Relaxed crystal structures

Sr6Sn2ON (Fm-3m), relaxed in r2SCAN:
{"group": "Fm-3m", "cell": {"a": 10.372}, "sites": [["Sr", "24e", 0.2519, 0, 0], ["Sn", "8c", 0.25, 0.25, 0.25], ["O", "4a", 0, 0, 0], ["N", "4b", 0.5, 0.5, 0.5]]}

La5B2O2N4 (C2/m), relaxed in r2SCAN:
{"group": "C2/m", "cell": {"a": 12.494, "b": 3.652, "c": 9.045, "beta": 106.52}, "sites": [["La", "2a", 0, 0, 0], ["La", "4i", 0.3135, 0, 0.1894], ["La", "4i", 0.3768, 0, 0.6206], ["B", "4i", 0.0542, 0, 0.5897], ["O", "4i", 0.346, 0, 0.9222], ["N", "4i", 0.0274, 0, 0.7412], ["N", "4i", 0.1741, 0, 0.5926]]}

La5B2O2N4 (C2/m), relaxed in PBEsol:
{"group": "C2/m", "cell": {"a": 12.391, "b": 3.603, "c": 8.977, "beta": 106.56}, "sites": [["La", "2a", 0, 0, 0], ["La", "4i", 0.3127, 0, 0.1889], ["La", "4i", 0.3774, 0, 0.6207], ["B", "4i", 0.0545, 0, 0.59], ["O", "4i", 0.3461, 0, 0.9217], ["N", "4i", 0.0278, 0, 0.7423], ["N", "4i", 0.1754, 0, 0.5932]]}
